Relaxed structures from a DFT study of acetic acid adsorbed on bare wurtzite ZnO(10-10)

They can include metastable forms and reference structures, such as a clean host or a free molecule. Learned potentials proposed many of the starting structures, and made any amorphous part.

A slab (C2H4O66Zn64), relaxed in r2SCAN+rVV10 with the first 64 atoms held:
136
Lattice="12.9027 0 0 0 10.3924 0 0 0 30" pbc="T T F"
O 1.611 1.972 5
O 4.837 1.972 5
O 8.062 1.972 5
O 11.288 1.972 5
O 1.611 7.168 5
O 4.837 7.168 5
O 8.062 7.168 5
O 11.288 7.168 5
Zn 1.607 0.163 5.344
Zn 4.833 0.163 5.344
Zn 8.059 0.163 5.344
Zn 11.284 0.163 5.344
Zn 1.607 5.359 5.344
Zn 4.833 5.359 5.344
Zn 8.059 5.359 5.344
Zn 11.284 5.359 5.344
Zn 3.224 2.578 5.815
Zn 6.45 2.578 5.815
Zn 9.675 2.578 5.815
Zn 12.901 2.578 5.815
Zn 3.224 7.774 5.815
Zn 6.45 7.774 5.815
Zn 9.675 7.774 5.815
Zn 12.901 7.774 5.815
O 3.22 4.541 5.964
O 6.446 4.541 5.964
O 9.671 4.541 5.964
O 12.897 4.541 5.964
O 3.22 9.737 5.964
O 6.446 9.737 5.964
O 9.671 9.737 5.964
O 12.897 9.737 5.964
O 0.003 1.941 7.765
O 3.228 1.941 7.765
O 6.454 1.941 7.765
O 9.68 1.941 7.765
O 0.003 7.137 7.765
O 3.228 7.137 7.765
O 6.454 7.137 7.765
O 9.68 7.137 7.765
Zn -0.001 5.179 7.878
Zn 3.225 5.179 7.878
Zn 6.45 5.179 7.878
Zn 9.676 5.179 7.878
Zn -0.001 10.376 7.878
Zn 3.225 10.376 7.878
Zn 6.45 10.376 7.878
Zn 9.676 10.376 7.878
Zn 1.616 2.556 8.675
Zn 4.841 2.556 8.675
Zn 8.067 2.556 8.675
Zn 11.293 2.556 8.675
Zn 1.616 7.752 8.675
Zn 4.841 7.752 8.675
Zn 8.067 7.752 8.675
Zn 11.293 7.752 8.675
O 1.612 4.53 8.758
O 4.838 4.53 8.758
O 8.064 4.53 8.758
O 11.289 4.53 8.758
O 1.612 9.726 8.758
O 4.838 9.726 8.758
O 8.064 9.726 8.758
O 11.289 9.726 8.758
O 1.615 1.934 10.556
O 4.816 1.941 10.572
O 8.065 1.934 10.564
O 11.312 1.94 10.569
Zn 1.614 5.152 10.639
Zn 4.851 5.15 10.637
Zn 8.065 5.154 10.64
Zn 11.278 5.151 10.636
O 1.615 7.133 10.562
O 4.85 7.13 10.556
O 8.065 7.131 10.56
O 11.28 7.13 10.556
Zn 1.613 10.365 10.626
Zn 4.839 10.365 10.635
Zn 8.065 10.353 10.645
Zn 11.29 10.364 10.634
Zn 6.441 2.575 11.443
Zn 9.688 2.575 11.444
Zn 3.238 7.765 11.428
Zn 6.456 7.783 11.442
Zn 9.674 7.783 11.442
Zn 12.893 7.763 11.427
Zn 0.032 2.595 11.488
Zn 3.194 2.593 11.495
O 3.235 4.55 11.527
O 12.894 4.552 11.526
O 0.009 9.726 11.547
O 3.218 9.728 11.549
O 6.457 4.535 11.55
O 9.672 4.534 11.55
O 6.446 9.742 11.558
O 9.684 9.742 11.559
O 3.251 7.13 13.344
O 12.879 7.129 13.344
Zn 3.285 0.026 13.427
Zn 12.845 0.026 13.424
O 6.442 1.945 13.362
O 9.687 1.944 13.362
O 0.033 1.96 13.374
O 3.189 1.961 13.386
O 6.458 7.138 13.352
O 9.672 7.138 13.352
Zn 0.003 5.129 13.479
Zn 3.225 5.13 13.479
Zn 6.456 5.169 13.496
Zn 9.674 5.169 13.496
Zn 6.45 10.376 13.511
Zn 9.681 10.376 13.512
Zn 1.614 7.833 13.936
Zn 4.815 2.758 13.984
Zn 8.065 2.759 13.968
Zn 11.315 2.757 13.983
Zn 4.853 7.95 13.981
Zn 11.277 7.949 13.982
Zn 8.065 7.958 13.976
O 1.614 4.561 14.254
O 4.846 4.573 14.312
O 8.065 4.567 14.319
O 11.284 4.572 14.312
O 1.614 9.713 14.257
O 4.825 9.761 14.324
O 8.065 9.767 14.323
O 11.306 9.761 14.325
Zn 1.608 2.674 14.398
H 1.605 10.003 15.311
O 1.523 2.095 16.241
O 1.576 10.272 16.621
C 1.513 1.077 16.996
C 1.41 1.353 18.472
H 0.469 1.87 18.668
H 2.211 2.03 18.769
H 1.456 0.434 19.047

A slab (C2H4O66Zn64), relaxed in r2SCAN+rVV10 with the first 64 atoms held:
136
Lattice="12.9027 0 0 0 10.3924 0 0 0 30" pbc="T T F"
O 1.611 1.972 5
O 4.837 1.972 5
O 8.062 1.972 5
O 11.288 1.972 5
O 1.611 7.168 5
O 4.837 7.168 5
O 8.062 7.168 5
O 11.288 7.168 5
Zn 1.607 0.163 5.344
Zn 4.833 0.163 5.344
Zn 8.059 0.163 5.344
Zn 11.284 0.163 5.344
Zn 1.607 5.359 5.344
Zn 4.833 5.359 5.344
Zn 8.059 5.359 5.344
Zn 11.284 5.359 5.344
Zn 3.224 2.578 5.815
Zn 6.45 2.578 5.815
Zn 9.675 2.578 5.815
Zn 12.901 2.578 5.815
Zn 3.224 7.774 5.815
Zn 6.45 7.774 5.815
Zn 9.675 7.774 5.815
Zn 12.901 7.774 5.815
O 3.22 4.541 5.964
O 6.446 4.541 5.964
O 9.671 4.541 5.964
O 12.897 4.541 5.964
O 3.22 9.737 5.964
O 6.446 9.737 5.964
O 9.671 9.737 5.964
O 12.897 9.737 5.964
O 0.003 1.941 7.765
O 3.228 1.941 7.765
O 6.454 1.941 7.765
O 9.68 1.941 7.765
O 0.003 7.137 7.765
O 3.228 7.137 7.765
O 6.454 7.137 7.765
O 9.68 7.137 7.765
Zn -0.001 5.179 7.878
Zn 3.225 5.179 7.878
Zn 6.45 5.179 7.878
Zn 9.676 5.179 7.878
Zn -0.001 10.376 7.878
Zn 3.225 10.376 7.878
Zn 6.45 10.376 7.878
Zn 9.676 10.376 7.878
Zn 1.616 2.556 8.675
Zn 4.841 2.556 8.675
Zn 8.067 2.556 8.675
Zn 11.293 2.556 8.675
Zn 1.616 7.752 8.675
Zn 4.841 7.752 8.675
Zn 8.067 7.752 8.675
Zn 11.293 7.752 8.675
O 1.612 4.53 8.758
O 4.838 4.53 8.758
O 8.064 4.53 8.758
O 11.289 4.53 8.758
O 1.612 9.726 8.758
O 4.838 9.726 8.758
O 8.064 9.726 8.758
O 11.289 9.726 8.758
O 4.843 1.929 10.549
O 1.634 1.939 10.579
O 8.066 1.942 10.553
O 11.264 1.946 10.584
Zn 1.612 5.144 10.641
Zn 4.813 5.149 10.637
Zn 11.299 5.147 10.639
Zn 8.077 5.155 10.629
O 1.612 7.127 10.556
O 4.821 7.13 10.555
O 8.077 7.136 10.56
O 11.3 7.13 10.559
Zn 4.83 10.361 10.631
Zn 8.06 10.378 10.618
Zn 11.298 10.369 10.63
Zn 1.626 10.361 10.652
Zn 0.004 2.571 11.447
Zn 6.442 7.743 11.416
Zn 0.01 7.784 11.437
Zn 3.216 7.787 11.441
Zn 9.692 7.765 11.43
Zn 3.268 2.558 11.518
Zn 6.448 2.617 11.456
Zn 9.636 2.595 11.504
O 3.214 4.521 11.538
O 6.451 4.574 11.503
O 9.684 4.554 11.546
O 6.464 9.705 11.529
O -0.001 4.532 11.551
O 3.237 9.745 11.587
O 9.666 9.731 11.55
O 12.899 9.744 11.563
O 6.443 1.966 13.281
O 0.01 7.134 13.348
O 3.205 7.112 13.337
O 6.444 7.114 13.336
Zn 9.78 0.049 13.392
Zn 6.329 0.061 13.355
O 12.896 1.944 13.373
O 3.291 1.953 13.428
O 9.622 1.972 13.418
O 9.698 7.134 13.36
Zn 3.221 5.126 13.484
Zn 6.448 5.091 13.457
Zn 9.658 5.119 13.496
Zn 0.004 5.16 13.495
Zn 0.014 10.376 13.518
Zn 3.263 10.391 13.56
Zn 8.058 7.806 13.945
Zn 1.643 2.732 13.982
Zn 11.272 2.767 13.982
Zn 4.815 7.892 13.959
Zn 11.317 7.945 13.975
Zn 1.621 7.955 13.969
Zn 4.91 2.707 14.334
O 1.603 4.549 14.314
O 8.055 4.541 14.301
O 4.834 4.59 14.281
O 11.289 4.581 14.319
O 4.892 9.698 14.341
O 8.067 9.716 14.265
O 1.627 9.761 14.332
O 11.277 9.756 14.33
Zn 7.968 2.658 14.352
H 8.021 10.14 15.143
O 7.571 1.457 15.91
O 5.387 1.977 16.105
C 6.418 1.361 16.46
H 5.799 9.89 17.207
C 6.285 0.394 17.603
H 7.252 0.131 18.024
H 5.627 0.806 18.365

A slab (C2H4O66Zn64), relaxed in r2SCAN+rVV10 with the first 64 atoms held:
136
Lattice="12.9027 0 0 0 10.3924 0 0 0 30" pbc="T T F"
O 1.611 1.972 5
O 4.837 1.972 5
O 8.062 1.972 5
O 11.288 1.972 5
O 1.611 7.168 5
O 4.837 7.168 5
O 8.062 7.168 5
O 11.288 7.168 5
Zn 1.607 0.163 5.344
Zn 4.833 0.163 5.344
Zn 8.059 0.163 5.344
Zn 11.284 0.163 5.344
Zn 1.607 5.359 5.344
Zn 4.833 5.359 5.344
Zn 8.059 5.359 5.344
Zn 11.284 5.359 5.344
Zn 3.224 2.578 5.815
Zn 6.45 2.578 5.815
Zn 9.675 2.578 5.815
Zn 12.901 2.578 5.815
Zn 3.224 7.774 5.815
Zn 6.45 7.774 5.815
Zn 9.675 7.774 5.815
Zn 12.901 7.774 5.815
O 3.22 4.541 5.964
O 6.446 4.541 5.964
O 9.671 4.541 5.964
O 12.897 4.541 5.964
O 3.22 9.737 5.964
O 6.446 9.737 5.964
O 9.671 9.737 5.964
O 12.897 9.737 5.964
O 0.003 1.941 7.765
O 3.228 1.941 7.765
O 6.454 1.941 7.765
O 9.68 1.941 7.765
O 0.003 7.137 7.765
O 3.228 7.137 7.765
O 6.454 7.137 7.765
O 9.68 7.137 7.765
Zn -0.001 5.179 7.878
Zn 3.225 5.179 7.878
Zn 6.45 5.179 7.878
Zn 9.676 5.179 7.878
Zn -0.001 10.376 7.878
Zn 3.225 10.376 7.878
Zn 6.45 10.376 7.878
Zn 9.676 10.376 7.878
Zn 1.616 2.556 8.675
Zn 4.841 2.556 8.675
Zn 8.067 2.556 8.675
Zn 11.293 2.556 8.675
Zn 1.616 7.752 8.675
Zn 4.841 7.752 8.675
Zn 8.067 7.752 8.675
Zn 11.293 7.752 8.675
O 1.612 4.53 8.758
O 4.838 4.53 8.758
O 8.064 4.53 8.758
O 11.289 4.53 8.758
O 1.612 9.726 8.758
O 4.838 9.726 8.758
O 8.064 9.726 8.758
O 11.289 9.726 8.758
O 1.592 1.941 10.57
O 4.84 1.934 10.564
O 8.089 1.941 10.571
O 11.291 1.934 10.556
Zn 1.626 5.151 10.636
Zn 4.839 5.154 10.64
Zn 8.053 5.15 10.636
Zn 11.29 5.152 10.639
O 1.625 7.13 10.556
O 4.84 7.131 10.56
O 8.055 7.129 10.556
O 11.291 7.133 10.562
Zn 1.614 10.364 10.634
Zn 4.839 10.353 10.645
Zn 8.065 10.364 10.634
Zn 11.291 10.365 10.626
Zn 3.216 2.575 11.444
Zn 6.464 2.575 11.443
Zn 0.013 7.764 11.427
Zn 3.231 7.783 11.442
Zn 6.449 7.783 11.442
Zn 9.668 7.764 11.427
Zn 9.711 2.593 11.493
Zn 12.873 2.594 11.491
O 0.01 4.551 11.527
O 9.669 4.551 11.527
O 9.686 9.727 11.548
O 12.895 9.726 11.548
O 3.232 4.534 11.55
O 6.447 4.535 11.55
O 3.22 9.742 11.559
O 6.458 9.742 11.558
O 0.026 7.129 13.344
O 9.654 7.129 13.344
Zn 0.06 0.026 13.426
Zn 9.62 0.026 13.426
O 3.218 1.944 13.362
O 6.463 1.944 13.362
O 9.715 1.961 13.382
O 12.87 1.96 13.378
O 3.233 7.138 13.353
O 6.447 7.138 13.352
Zn -0.001 5.13 13.479
Zn 9.68 5.13 13.479
Zn 3.231 5.169 13.496
Zn 6.449 5.169 13.496
Zn 3.224 10.376 13.512
Zn 6.455 10.376 13.511
Zn 11.291 7.832 13.935
Zn 1.591 2.758 13.983
Zn 4.84 2.759 13.968
Zn 8.09 2.757 13.984
Zn 1.628 7.949 13.982
Zn 8.052 7.95 13.982
Zn 4.84 7.958 13.976
O 1.621 4.572 14.312
O 4.84 4.567 14.319
O 8.058 4.572 14.312
O 11.291 4.561 14.254
O 11.291 9.713 14.257
O 1.599 9.761 14.325
O 4.84 9.767 14.323
O 8.08 9.761 14.324
Zn 11.294 2.674 14.398
H 11.29 10.002 15.311
O 11.32 2.095 16.243
O 11.289 10.271 16.621
C 11.312 1.077 16.998
C 11.35 1.352 18.477
H 12.327 1.769 18.727
H 10.608 2.109 18.729
H 11.186 0.444 19.049

A slab (C2H4O66Zn64), relaxed in r2SCAN+rVV10 with the first 64 atoms held:
136
Lattice="12.9027 0 0 0 10.3924 0 0 0 30" pbc="T T F"
O 1.611 1.972 5
O 4.837 1.972 5
O 8.062 1.972 5
O 11.288 1.972 5
O 1.611 7.168 5
O 4.837 7.168 5
O 8.062 7.168 5
O 11.288 7.168 5
Zn 1.607 0.163 5.344
Zn 4.833 0.163 5.344
Zn 8.059 0.163 5.344
Zn 11.284 0.163 5.344
Zn 1.607 5.359 5.344
Zn 4.833 5.359 5.344
Zn 8.059 5.359 5.344
Zn 11.284 5.359 5.344
Zn 3.224 2.578 5.815
Zn 6.45 2.578 5.815
Zn 9.675 2.578 5.815
Zn 12.901 2.578 5.815
Zn 3.224 7.774 5.815
Zn 6.45 7.774 5.815
Zn 9.675 7.774 5.815
Zn 12.901 7.774 5.815
O 3.22 4.541 5.964
O 6.446 4.541 5.964
O 9.671 4.541 5.964
O 12.897 4.541 5.964
O 3.22 9.737 5.964
O 6.446 9.737 5.964
O 9.671 9.737 5.964
O 12.897 9.737 5.964
O 0.003 1.941 7.765
O 3.228 1.941 7.765
O 6.454 1.941 7.765
O 9.68 1.941 7.765
O 0.003 7.137 7.765
O 3.228 7.137 7.765
O 6.454 7.137 7.765
O 9.68 7.137 7.765
Zn -0.001 5.179 7.878
Zn 3.225 5.179 7.878
Zn 6.45 5.179 7.878
Zn 9.676 5.179 7.878
Zn -0.001 10.376 7.878
Zn 3.225 10.376 7.878
Zn 6.45 10.376 7.878
Zn 9.676 10.376 7.878
Zn 1.616 2.556 8.675
Zn 4.841 2.556 8.675
Zn 8.067 2.556 8.675
Zn 11.293 2.556 8.675
Zn 1.616 7.752 8.675
Zn 4.841 7.752 8.675
Zn 8.067 7.752 8.675
Zn 11.293 7.752 8.675
O 1.612 4.53 8.758
O 4.838 4.53 8.758
O 8.064 4.53 8.758
O 11.289 4.53 8.758
O 1.612 9.726 8.758
O 4.838 9.726 8.758
O 8.064 9.726 8.758
O 11.289 9.726 8.758
O 4.834 1.93 10.546
O 8.068 1.937 10.548
O 1.638 1.947 10.58
O 11.28 1.954 10.578
Zn 4.814 5.147 10.631
Zn 11.3 5.15 10.633
Zn 8.075 5.174 10.61
O 1.611 7.118 10.557
O 4.833 7.122 10.559
O 8.076 7.141 10.56
O 11.287 7.126 10.564
Zn 1.623 10.364 10.644
Zn 4.83 10.355 10.641
Zn 8.058 10.362 10.637
Zn 11.296 10.371 10.636
Zn 1.616 5.138 10.651
Zn 0.013 2.578 11.449
Zn 6.445 2.573 11.449
Zn 0.005 7.779 11.437
Zn 3.219 7.777 11.443
Zn 6.447 7.776 11.423
Zn 9.684 7.804 11.433
Zn 3.269 2.558 11.524
Zn 9.646 2.567 11.485
O 6.468 4.547 11.5
O 9.668 4.541 11.547
O 0.001 9.738 11.545
O 6.45 9.724 11.534
O 3.225 4.524 11.559
O 12.895 4.54 11.567
O 3.225 9.734 11.564
O 9.68 9.756 11.553
O 6.436 1.979 13.289
O 3.218 7.091 13.34
O 6.486 7.091 13.336
O 0.005 1.95 13.371
O 3.291 1.955 13.43
O 9.644 1.999 13.404
Zn 6.355 5.125 13.367
Zn 9.751 5.19 13.404
O 9.655 7.144 13.361
O 12.893 7.135 13.354
Zn 6.403 0.031 13.46
Zn 9.685 0.022 13.49
Zn 3.239 5.113 13.518
Zn 0.004 5.167 13.519
Zn 0.011 10.373 13.494
Zn 3.247 10.384 13.531
Zn 4.844 7.892 13.936
Zn 8.042 8.033 13.91
Zn 1.65 2.73 13.993
Zn 11.296 2.756 13.993
Zn 1.626 7.943 13.955
Zn 11.287 7.972 13.955
Zn 7.995 2.46 14.313
O 1.605 4.547 14.331
O 8.068 4.526 14.291
O 4.859 4.554 14.329
O 11.272 4.576 14.347
O 4.854 9.692 14.289
O 1.617 9.751 14.307
O 8.044 9.827 14.283
O 11.286 9.779 14.304
Zn 4.904 2.654 14.373
H 8.029 4.762 15.226
O 5.372 1.905 16.127
O 7.608 2.197 16.188
C 6.497 1.812 16.678
H 6.817 0.115 17.876
C 6.556 1.165 18.032
H 5.591 1.213 18.529
H 7.34 1.613 18.639

A slab (C2H4O66Zn64), relaxed in r2SCAN+rVV10 with the first 64 atoms held:
136
Lattice="12.9027 0 0 0 10.3924 0 0 0 30" pbc="T T F"
O 1.611 1.972 5
O 4.837 1.972 5
O 8.062 1.972 5
O 11.288 1.972 5
O 1.611 7.168 5
O 4.837 7.168 5
O 8.062 7.168 5
O 11.288 7.168 5
Zn 1.607 0.163 5.344
Zn 4.833 0.163 5.344
Zn 8.059 0.163 5.344
Zn 11.284 0.163 5.344
Zn 1.607 5.359 5.344
Zn 4.833 5.359 5.344
Zn 8.059 5.359 5.344
Zn 11.284 5.359 5.344
Zn 3.224 2.578 5.815
Zn 6.45 2.578 5.815
Zn 9.675 2.578 5.815
Zn 12.901 2.578 5.815
Zn 3.224 7.774 5.815
Zn 6.45 7.774 5.815
Zn 9.675 7.774 5.815
Zn 12.901 7.774 5.815
O 3.22 4.541 5.964
O 6.446 4.541 5.964
O 9.671 4.541 5.964
O 12.897 4.541 5.964
O 3.22 9.737 5.964
O 6.446 9.737 5.964
O 9.671 9.737 5.964
O 12.897 9.737 5.964
O 0.003 1.941 7.765
O 3.228 1.941 7.765
O 6.454 1.941 7.765
O 9.68 1.941 7.765
O 0.003 7.137 7.765
O 3.228 7.137 7.765
O 6.454 7.137 7.765
O 9.68 7.137 7.765
Zn -0.001 5.179 7.878
Zn 3.225 5.179 7.878
Zn 6.45 5.179 7.878
Zn 9.676 5.179 7.878
Zn -0.001 10.376 7.878
Zn 3.225 10.376 7.878
Zn 6.45 10.376 7.878
Zn 9.676 10.376 7.878
Zn 1.616 2.556 8.675
Zn 4.841 2.556 8.675
Zn 8.067 2.556 8.675
Zn 11.293 2.556 8.675
Zn 1.616 7.752 8.675
Zn 4.841 7.752 8.675
Zn 8.067 7.752 8.675
Zn 11.293 7.752 8.675
O 1.612 4.53 8.758
O 4.838 4.53 8.758
O 8.064 4.53 8.758
O 11.289 4.53 8.758
O 1.612 9.726 8.758
O 4.838 9.726 8.758
O 8.064 9.726 8.758
O 11.289 9.726 8.758
O 8.069 7.125 10.549
O 1.624 1.934 10.559
O 4.838 1.931 10.556
O 8.047 1.935 10.555
O 11.303 1.94 10.56
Zn 1.622 5.173 10.63
Zn 8.056 5.165 10.631
Zn 11.286 5.183 10.618
O 1.588 7.143 10.584
O 4.861 7.135 10.58
O 11.292 7.139 10.553
Zn 1.622 10.343 10.639
Zn 4.838 10.34 10.641
Zn 8.039 10.345 10.636
Zn 11.302 10.351 10.629
Zn 4.852 5.165 10.652
Zn 9.668 2.548 11.416
Zn 0.016 2.569 11.43
Zn 3.236 2.587 11.437
Zn 6.442 2.591 11.441
Zn 3.231 7.768 11.447
O 9.691 4.509 11.53
O 12.892 4.535 11.55
Zn 6.495 7.754 11.518
Zn 9.674 7.813 11.457
Zn 12.862 7.792 11.503
O 6.44 9.717 11.538
O 0.007 9.751 11.546
O 9.678 9.771 11.503
O 3.223 4.548 11.563
O 6.463 4.549 11.586
O 3.225 9.728 11.551
O 3.236 1.938 13.348
O 6.432 1.916 13.337
O 9.67 1.919 13.336
O 9.671 7.163 13.282
O 0.022 1.939 13.36
Zn 0.102 5.246 13.392
Zn 9.556 5.258 13.355
O 3.22 7.141 13.373
O 6.518 7.15 13.429
O 12.85 7.169 13.417
Zn 3.24 5.181 13.518
Zn 6.448 10.322 13.484
Zn 9.674 10.288 13.457
Zn 12.885 10.316 13.495
Zn 3.231 10.357 13.495
Zn 6.488 5.195 13.56
Zn 11.284 2.609 13.945
Zn 8.041 2.697 13.959
Zn 1.641 2.75 13.974
Zn 4.848 2.759 13.968
Zn 4.87 7.929 13.983
Zn 1.597 7.963 13.982
O 8.117 4.504 14.34
O 11.293 4.52 14.266
O 1.601 4.562 14.33
O 4.853 4.565 14.332
Zn 8.138 7.902 14.335
O 4.83 9.746 14.315
O 11.281 9.74 14.301
O 1.613 9.778 14.319
O 8.061 9.785 14.28
Zn 11.197 7.858 14.35
H 11.25 4.942 15.144
O 10.804 6.661 15.912
O 8.62 7.178 16.108
C 9.653 6.569 16.466
H 9.039 4.714 17.238
C 9.527 5.615 17.62
H 10.497 5.358 18.039
H 8.874 6.035 18.382
